Relaxed structures from a DFT study of a free-standing (112) film of 5 cation layers cut from tetragonal (P42/nmc) ZrO2; indexed on a 3.6 × 3.6 × 5.2 Å cell, bare

They can include metastable forms, forms that only their symmetry keeps from distorting, and reference structures, such as a clean host or a free molecule. Many lattices were held, and may come from another functional. Learned potentials proposed many of the starting structures, and made any amorphous part.

A film (20 O and 10 Zr atoms), relaxed in r2SCAN+rVV10:
30
Lattice="5.0837 0 0 0 7.2749 0 0 0 22.7" pbc="T T F"
O 1.978 2.161 6.982
O 4.397 5.138 7.287
O 1.929 5.986 7.734
Zr 2.815 0.604 7.841
Zr 2.927 3.875 7.761
O 4.225 2.257 7.931
Zr 0.316 5.66 8.953
O 1.461 3.77 9.246
O 4.297 0.083 9.269
O 1.773 0.881 9.533
Zr 0.122 2.134 9.661
O 3.974 4.184 9.709
O 1.41 5.851 10.815
O 3.845 1.935 11.165
Zr 2.537 4.225 11.212
Zr 2.556 0.273 11.486
O 1.24 2.572 11.534
O 3.682 5.923 11.886
O 1.117 0.319 12.989
Zr 4.967 2.369 13.041
O 3.315 3.62 13.168
O 0.79 4.419 13.438
O 3.63 0.732 13.452
Zr 4.776 6.119 13.748
O 0.866 2.245 14.77
Zr 2.165 0.628 14.939
Zr 2.275 3.899 14.86
O 3.161 5.792 14.966
O 0.692 6.643 15.415
O 3.114 2.341 15.718

A film (20 O and 10 Zr atoms), relaxed in r2SCAN+rVV10 with its symmetry held:
30
Lattice="5.0837 0 0 0 7.2749 0 0 0 21.7" pbc="T T F"
O 1.311 2.008 7.023
O 3.773 5.645 7.023
Zr 2.445 0.438 7.433
O 3.761 2.316 7.365
Zr 2.639 4.076 7.433
O 1.323 5.953 7.365
O 3.831 0.218 8.936
Zr 5.062 2.206 8.908
O 1.252 3.856 8.936
Zr 0.022 5.843 8.908
O 1.299 0.581 9.16
O 3.785 4.219 9.16
O 3.794 2.121 10.602
O 1.29 5.759 10.602
Zr 2.622 0.425 10.85
Zr 2.461 4.062 10.85
O 1.29 2.365 11.098
O 3.794 6.003 11.098
O 1.299 0.268 12.54
O 3.785 3.905 12.54
O 3.831 0.631 12.764
Zr 0.022 2.281 12.792
O 1.252 4.268 12.764
Zr 5.062 5.918 12.792
Zr 2.445 0.411 14.267
O 1.323 2.171 14.335
Zr 2.639 4.048 14.267
O 3.761 5.808 14.335
O 3.773 2.479 14.677
O 1.311 6.116 14.677

A film (20 O and 10 Zr atoms), relaxed in r2SCAN+rVV10:
30
Lattice="5.0837 0 0 0 7.2749 0 0 0 22.5" pbc="T T F"
O 1.698 2.241 7.023
O 4.075 5.384 7.317
O 1.625 5.988 7.697
Zr 2.525 0.644 7.784
Zr 2.695 3.984 7.79
O 3.973 2.263 7.874
Zr 0.053 5.831 8.989
O 1.24 3.831 9.31
O 3.803 0.15 9.428
O 1.261 0.725 9.38
Zr 4.892 2.264 9.649
O 3.775 4.274 9.615
O 3.295 2.197 10.882
O 0.906 5.839 10.968
Zr 2.348 0.424 11.249
Zr 2.319 4.062 11.25
O 0.906 2.289 11.53
O 3.296 5.929 11.618
O 3.776 3.852 12.884
Zr 4.893 5.863 12.851
O 1.262 0.128 13.119
O 3.805 0.699 13.071
O 1.243 4.296 13.19
Zr 0.055 2.293 13.51
O 3.976 5.863 14.626
Zr 2.528 0.207 14.716
Zr 2.697 4.14 14.709
O 1.628 2.139 14.802
O 4.077 2.738 15.181
O 1.701 5.886 15.477
